Relaxed structures from a DFT study of tmeda adsorbed on Ni/Si-terminated NiSi(010) (axes b < a < c)

They can include metastable forms and reference structures, such as a clean host or a free molecule. Learned potentials proposed many of the starting structures, and made any amorphous part.

A slab (C6H16N2Ni40Si40), relaxed in rev-vdW-DF2 with the first 32 atoms held:
104
Lattice="11.2008 0 0 -5.6004 10.3126 0 0 0 25" pbc="T T F"
Ni 1.742 0.04 6
Ni 7.342 0.04 6
Si -0.473 0.931 6
Si 5.128 0.931 6
Ni 1.058 2.618 6
Ni 6.659 2.618 6
Si 3.273 3.509 6
Si 8.873 3.509 6
Ni 1.742 5.196 6
Ni 7.343 5.196 6
Si -0.473 6.087 6
Si 5.128 6.087 6
Ni 1.058 7.774 6
Ni 6.659 7.774 6
Si -2.328 8.666 6
Si 3.273 8.666 6
Si 2.328 1.647 7.682
Si 7.928 1.647 7.682
Ni -1.058 2.538 7.682
Ni 4.542 2.538 7.682
Si 0.473 4.225 7.682
Si 6.073 4.225 7.682
Ni -1.742 5.117 7.682
Ni 3.858 5.117 7.682
Si -3.273 6.803 7.682
Si 2.328 6.803 7.682
Ni -1.058 7.695 7.682
Ni 4.542 7.695 7.682
Si 0.473 9.382 7.682
Si 6.073 9.382 7.682
Ni -1.742 10.273 7.682
Ni 3.858 10.273 7.682
Ni 1.758 0.044 9.338
Ni 7.351 0.054 9.341
Si 5.151 0.93 9.328
Si 3.225 3.512 9.315
Si 5.17 6.105 9.307
Ni 6.684 7.789 9.339
Si 3.263 8.686 9.33
Si -0.47 0.959 9.355
Ni 1.029 2.638 9.365
Ni 6.682 2.633 9.378
Si 8.919 3.536 9.407
Ni 1.703 5.205 9.383
Ni 7.379 5.202 9.378
Si -0.529 6.084 9.423
Ni 1.032 7.774 9.37
Si -2.31 8.647 9.369
Ni 4.506 2.52 10.934
Ni 3.868 5.123 10.912
Ni 4.561 7.715 10.949
Si 2.358 1.65 11.003
Si 7.933 1.619 11.047
Si 5.99 4.253 10.971
Si 2.416 6.845 10.966
Si 0.433 9.392 11.005
Si 6.103 9.374 11.018
Ni -1.737 10.262 10.995
Ni 3.898 10.293 11.013
Si 0.47 4.205 11.084
Si -3.282 6.785 11.06
Ni -1.08 7.678 11.146
Ni -1.113 2.573 11.18
Ni -1.693 5.128 11.288
Ni 6.511 2.632 12.445
Ni 7.325 0.043 12.548
Ni 1.878 5.244 12.477
Ni 7.19 5.245 12.547
Ni 1.198 7.873 12.489
Ni 1.78 0.1 12.576
Si -0.296 0.912 12.576
Ni 1.152 2.663 12.585
Ni 6.584 7.78 12.579
Si -2.498 8.649 12.636
Si 5.15 0.861 12.688
Si 3.305 3.475 12.665
Si 8.578 3.478 12.725
Si 5.047 6.066 12.698
Si -0.193 6.154 12.737
Si 3.325 8.674 12.693
H -0.415 3.737 14.588
H 8.271 1.099 14.714
N 8.806 3.144 14.845
H -2.381 5.706 14.751
H 10.031 1.407 14.86
N -0.397 6.271 14.938
H 0.095 8.331 14.858
H -1.652 7.983 14.995
C 9.036 1.724 15.201
H 6.752 2.84 15.192
H 7.214 4.547 15.16
H 1.209 4.876 15.175
H 1.664 6.586 15.24
C -1.228 3.942 15.309
C -0.652 7.676 15.333
C -1.529 5.437 15.397
C 7.532 3.552 15.496
C 0.896 5.862 15.542
H 8.973 1.607 16.297
H -0.903 3.556 16.292
H -1.785 5.72 16.436
H -0.588 7.767 16.432
H 7.658 3.53 16.593
H 0.802 5.854 16.643

A slab (C6H16N2Ni40Si40), relaxed in rev-vdW-DF2 with the first 32 atoms held:
104
Lattice="11.2008 0 0 -5.6004 10.3126 0 0 0 25" pbc="T T F"
Ni 1.742 0.04 6
Ni 7.342 0.04 6
Si -0.473 0.931 6
Si 5.128 0.931 6
Ni 1.058 2.618 6
Ni 6.659 2.618 6
Si 3.273 3.509 6
Si 8.873 3.509 6
Ni 1.742 5.196 6
Ni 7.343 5.196 6
Si -0.473 6.087 6
Si 5.128 6.087 6
Ni 1.058 7.774 6
Ni 6.659 7.774 6
Si -2.328 8.666 6
Si 3.273 8.666 6
Si 2.328 1.647 7.682
Si 7.928 1.647 7.682
Ni -1.058 2.538 7.682
Ni 4.542 2.538 7.682
Si 0.473 4.225 7.682
Si 6.073 4.225 7.682
Ni -1.742 5.117 7.682
Ni 3.858 5.117 7.682
Si -3.273 6.803 7.682
Si 2.328 6.803 7.682
Ni -1.058 7.695 7.682
Ni 4.542 7.695 7.682
Si 0.473 9.382 7.682
Si 6.073 9.382 7.682
Ni -1.742 10.273 7.682
Ni 3.858 10.273 7.682
Ni 7.338 0.052 9.337
Si 5.145 0.93 9.327
Si -0.455 0.953 9.335
Ni 1.044 2.636 9.348
Ni 6.664 2.633 9.337
Si 3.229 3.504 9.328
Si 5.18 6.105 9.307
Si 3.248 8.678 9.32
Ni 1.755 0.056 9.36
Si 8.89 3.532 9.371
Ni 1.706 5.196 9.419
Ni 7.37 5.207 9.373
Si -0.502 6.081 9.399
Ni 1.03 7.778 9.366
Ni 6.685 7.79 9.356
Si -2.309 8.655 9.376
Ni 3.882 5.143 10.914
Si 7.886 1.618 11.034
Ni 4.52 2.521 10.954
Si 6.031 4.208 11.003
Si 2.393 6.858 10.981
Ni 4.544 7.715 10.959
Si 0.445 9.391 11.027
Si 6.063 9.387 11.002
Ni -1.744 10.298 11.002
Ni 3.869 10.29 10.965
Si 2.302 1.687 11.084
Ni -1.094 2.531 11.059
Si 0.492 4.114 11.142
Si -3.261 6.79 11.075
Ni -1.076 7.685 11.135
Ni -1.693 5.119 11.176
Ni 1.838 5.265 12.474
Ni 1.152 7.844 12.536
Ni 7.34 0.045 12.576
Ni 1.709 0.081 12.561
Si -0.404 0.904 12.616
Ni 6.562 2.624 12.572
Si 8.661 3.448 12.605
Si 3.315 3.554 12.592
Ni 7.254 5.213 12.555
Si 5.133 6.073 12.647
Ni 6.607 7.819 12.554
Si -2.45 8.712 12.644
Si 5.175 0.852 12.694
Si -0.277 6.107 12.729
Si 3.293 8.673 12.687
Ni 1.169 2.635 12.837
H -1.002 3.917 14.514
H -2.84 5.605 14.631
N -0.753 5.97 14.819
H -2.385 7.328 14.786
H 1.597 4.734 14.896
N 1.118 2.721 15.132
C -2.162 6.312 15.136
H 2.685 1.304 15.233
H 3.219 3.005 15.224
H -0.154 7.955 15.21
C -0.54 4.56 15.285
H 1.174 6.774 15.262
H -0.881 2.021 15.409
C 0.905 4.135 15.513
C 0.123 6.939 15.528
H 0.388 0.794 15.556
C 2.456 2.313 15.607
C 0.133 1.837 15.787
H -1.124 4.429 16.212
H -2.317 6.251 16.228
H 1.181 4.278 16.58
H -0.019 6.84 16.618
H 2.488 2.315 16.716
H 0.151 1.979 16.887

A slab (C6H16N2Ni40Si40), relaxed in rev-vdW-DF2 with the first 32 atoms held:
104
Lattice="11.2008 0 0 -5.6004 10.3126 0 0 0 25" pbc="T T F"
Ni 1.742 0.04 6
Ni 7.342 0.04 6
Si -0.473 0.931 6
Si 5.128 0.931 6
Ni 1.058 2.618 6
Ni 6.659 2.618 6
Si 3.273 3.509 6
Si 8.873 3.509 6
Ni 1.742 5.196 6
Ni 7.343 5.196 6
Si -0.473 6.087 6
Si 5.128 6.087 6
Ni 1.058 7.774 6
Ni 6.659 7.774 6
Si -2.328 8.666 6
Si 3.273 8.666 6
Si 2.328 1.647 7.682
Si 7.928 1.647 7.682
Ni -1.058 2.538 7.682
Ni 4.542 2.538 7.682
Si 0.473 4.225 7.682
Si 6.073 4.225 7.682
Ni -1.742 5.117 7.682
Ni 3.858 5.117 7.682
Si -3.273 6.803 7.682
Si 2.328 6.803 7.682
Ni -1.058 7.695 7.682
Ni 4.542 7.695 7.682
Si 0.473 9.382 7.682
Si 6.073 9.382 7.682
Ni -1.742 10.273 7.682
Ni 3.858 10.273 7.682
Si 5.169 0.962 9.303
Ni 1.035 2.621 9.341
Ni 6.675 2.64 9.344
Si 3.247 3.515 9.327
Si 8.873 3.52 9.347
Ni 1.751 5.207 9.346
Si -0.442 6.07 9.33
Si -2.389 8.662 9.308
Ni 1.706 0.043 9.383
Ni 7.377 0.043 9.366
Si -0.489 0.9 9.388
Ni 7.346 5.221 9.363
Si 5.13 6.128 9.359
Ni 1.089 7.784 9.376
Ni 6.636 7.797 9.367
Si 3.322 8.679 9.403
Ni 3.841 0.001 10.881
Ni -1.082 7.68 10.897
Si 0.376 9.413 10.946
Si 7.97 1.638 11.031
Si 2.33 1.696 11.012
Ni -1.052 2.531 11.023
Ni 4.509 2.56 10.981
Si 0.464 4.219 11.033
Si 6.069 4.2 11.008
Ni -1.727 5.116 11.01
Ni 3.881 5.132 10.993
Si -3.265 6.839 11.081
Si 2.33 6.778 11.055
Ni 4.511 7.713 11.195
Si 6.157 9.272 11.172
Ni 3.917 10.256 11.181
Ni 7.196 0.092 12.485
Ni 6.628 2.61 12.539
Ni 7.384 5.173 12.525
Ni 0.94 7.832 12.464
Ni 1.88 0.1 12.565
Si -0.262 0.969 12.641
Ni 1.124 2.704 12.608
Ni 1.729 5.228 12.582
Si 5.302 6.044 12.586
Si -2.186 8.704 12.624
Si 5.054 0.915 12.663
Si 8.796 3.427 12.676
Si 3.261 3.526 12.694
Si -0.427 6.047 12.665
Si 3.04 8.684 12.722
Ni 6.883 7.793 12.858
H 5.259 9.431 14.504
H 8.773 0.56 14.863
N 3.313 8.748 14.855
H 1.6 10.013 14.867
H 5.024 6.72 15.027
H 7.07 5.546 15.071
H -2.592 6.448 15.136
H 2.978 6.653 15.114
N 6.876 7.657 15.115
H 1.534 7.675 15.191
C 4.737 8.87 15.299
C 2.628 10.006 15.263
H -4.05 9.752 15.422
C 7.576 6.419 15.511
C 2.591 7.611 15.482
H -2.579 8.772 15.493
C 5.475 7.566 15.57
C -3.642 8.793 15.768
H 4.749 9.499 16.205
H 2.601 10.061 16.366
H 7.587 6.317 16.615
H 2.685 7.667 16.581
H 5.447 7.319 16.654
H -3.735 8.719 16.871

A slab (C6H16N2Ni40Si40), relaxed in rev-vdW-DF2 with the first 32 atoms held:
104
Lattice="11.2008 0 0 -5.6004 10.3126 0 0 0 25" pbc="T T F"
Ni 1.742 0.04 6
Ni 7.342 0.04 6
Si -0.473 0.931 6
Si 5.128 0.931 6
Ni 1.058 2.618 6
Ni 6.659 2.618 6
Si 3.273 3.509 6
Si 8.873 3.509 6
Ni 1.742 5.196 6
Ni 7.343 5.196 6
Si -0.473 6.087 6
Si 5.128 6.087 6
Ni 1.058 7.774 6
Ni 6.659 7.774 6
Si -2.328 8.666 6
Si 3.273 8.666 6
Si 2.328 1.647 7.682
Si 7.928 1.647 7.682
Ni -1.058 2.538 7.682
Ni 4.542 2.538 7.682
Si 0.473 4.225 7.682
Si 6.073 4.225 7.682
Ni -1.742 5.117 7.682
Ni 3.858 5.117 7.682
Si -3.273 6.803 7.682
Si 2.328 6.803 7.682
Ni -1.058 7.695 7.682
Ni 4.542 7.695 7.682
Si 0.473 9.382 7.682
Si 6.073 9.382 7.682
Ni -1.742 10.273 7.682
Ni 3.858 10.273 7.682
Si 5.161 0.949 9.32
Ni 6.681 2.633 9.345
Si 3.264 3.52 9.331
Ni 1.751 5.206 9.33
Ni 7.357 5.2 9.336
Si -0.454 6.095 9.328
Si 5.14 6.11 9.346
Si -2.366 8.671 9.327
Ni 1.708 0.049 9.389
Ni 7.374 0.048 9.384
Si 10.679 0.933 9.417
Ni 1.037 2.619 9.371
Si 8.886 3.491 9.366
Ni 1.074 7.791 9.373
Ni 6.635 7.793 9.358
Si 3.31 8.692 9.401
Ni -1.731 10.282 10.948
Si 2.412 1.692 10.981
Ni 4.563 2.562 10.97
Si 0.438 4.249 10.997
Si 6.102 4.227 11.025
Ni -1.741 5.111 10.985
Ni 3.898 5.126 10.991
Si -3.261 6.797 11.012
Si 2.342 6.763 11.022
Ni -1.102 7.677 10.962
Si 0.393 9.403 10.983
Si 7.927 1.648 11.065
Ni -1.082 2.539 11.136
Ni 4.498 7.704 11.146
Si 6.053 9.351 11.069
Ni 3.902 10.285 11.255
Ni 0.943 7.768 12.427
Ni 1.835 0.081 12.458
Ni 7.237 0.075 12.535
Ni 1.177 2.731 12.488
Ni 6.617 2.646 12.591
Ni 1.728 5.212 12.556
Ni 7.357 5.254 12.592
Si 5.244 6.042 12.637
Ni 6.71 7.799 12.583
Si 5.111 0.918 12.688
Si -0.233 1.011 12.728
Si 3.316 3.539 12.694
Si 8.745 3.524 12.673
Si -0.456 6.01 12.683
Si -2.351 8.629 12.661
Si 3.018 8.603 12.703
H 5.404 9.259 14.635
H 8.466 0.068 14.854
N -0.323 0.999 14.944
H 1.735 0.472 14.965
H 1.41 2.227 14.97
H 1.303 7.141 14.998
N 3.054 8.331 15.012
H 1.013 8.903 14.994
H 8.991 1.978 15.181
H -0.783 3.027 15.247
H 3.503 6.287 15.192
H 4.925 7.343 15.281
C 1.077 1.258 15.367
C 1.646 8.102 15.402
C 4.932 9.931 15.377
C 10.022 2.047 15.547
C 3.437 9.675 15.485
C 3.875 7.246 15.58
H 5.421 9.735 16.348
H 1.123 1.261 16.471
H 1.569 8.094 16.506
H 3.094 9.807 16.529
H 10.041 1.967 16.649
H 3.797 7.245 16.684

A slab (C6H16N2Ni40Si40), relaxed in rev-vdW-DF2 with the first 32 atoms held:
104
Lattice="11.2008 0 0 -5.6004 10.3126 0 0 0 25" pbc="T T F"
Ni 1.742 0.04 6
Ni 7.342 0.04 6
Si -0.473 0.931 6
Si 5.128 0.931 6
Ni 1.058 2.618 6
Ni 6.659 2.618 6
Si 3.273 3.509 6
Si 8.873 3.509 6
Ni 1.742 5.196 6
Ni 7.343 5.196 6
Si -0.473 6.087 6
Si 5.128 6.087 6
Ni 1.058 7.774 6
Ni 6.659 7.774 6
Si -2.328 8.666 6
Si 3.273 8.666 6
Si 2.328 1.647 7.682
Si 7.928 1.647 7.682
Ni -1.058 2.538 7.682
Ni 4.542 2.538 7.682
Si 0.473 4.225 7.682
Si 6.073 4.225 7.682
Ni -1.742 5.117 7.682
Ni 3.858 5.117 7.682
Si -3.273 6.803 7.682
Si 2.328 6.803 7.682
Ni -1.058 7.695 7.682
Ni 4.542 7.695 7.682
Si 0.473 9.382 7.682
Si 6.073 9.382 7.682
Ni -1.742 10.273 7.682
Ni 3.858 10.273 7.682
Ni 7.365 0.04 9.338
Si -0.461 0.928 9.339
Si 5.155 0.943 9.329
Ni 1.054 2.632 9.343
Si 8.846 3.512 9.338
Si -0.432 6.09 9.322
Si -2.356 8.681 9.322
Ni 1.734 0.048 9.351
Ni 6.65 2.636 9.354
Si 3.279 3.539 9.364
Ni 1.763 5.212 9.381
Ni 7.317 5.21 9.399
Si 5.089 6.106 9.399
Ni 1.085 7.788 9.355
Ni 6.636 7.78 9.362
Si 3.299 8.644 9.383
Ni -1.044 7.717 10.928
Si 2.309 1.624 11.018
Si 7.939 1.626 11.024
Ni -1.082 2.517 10.991
Ni 4.51 2.541 11.026
Si 0.424 4.213 11.016
Ni -1.722 5.124 10.962
Si -3.211 6.849 11.003
Si 0.475 9.409 11.016
Si 6.063 9.356 11.05
Ni -1.716 10.298 10.971
Ni 3.868 10.264 11.014
Si 6.047 4.203 11.061
Si 2.311 6.813 11.089
Ni 3.89 5.149 11.172
Ni 4.511 7.687 11.178
Ni 7.424 5.239 12.483
Ni 1.765 0.05 12.56
Ni 7.291 0.109 12.603
Ni 0.991 2.622 12.558
Ni 6.681 2.636 12.562
Si 3.073 3.464 12.574
Ni 1.655 5.225 12.562
Ni 0.978 7.837 12.584
Ni 6.781 7.829 12.605
Si -2.262 8.678 12.641
Si -0.416 0.872 12.669
Si 5.155 0.927 12.682
Si 8.825 3.472 12.651
Si -0.473 6.079 12.659
Si 3.119 8.713 12.693
Si 5.326 6.085 12.758
H 6.358 8.339 14.411
H 4.343 3.783 14.701
H 2.817 5.566 14.752
N 4.915 5.828 14.845
H 6.104 4.064 14.857
H 3.328 7.253 14.98
C 5.111 4.393 15.197
C 3.544 6.216 15.264
H 6.92 6.159 15.323
H 1.502 0.269 15.412
C 5.947 8.088 15.446
H 4.926 8.502 15.452
C 5.95 6.58 15.63
H -2.55 8.517 15.588
H -0.04 0.2 16.311
H 5.021 4.273 16.289
C -4.584 10.208 16.341
H 3.444 6.093 16.356
C -3.092 8.333 16.542
N -4.487 8.759 16.472
H 5.783 6.347 16.698
H -3.016 7.264 16.782
H 1.501 0.373 17.205
H -2.588 8.895 17.34
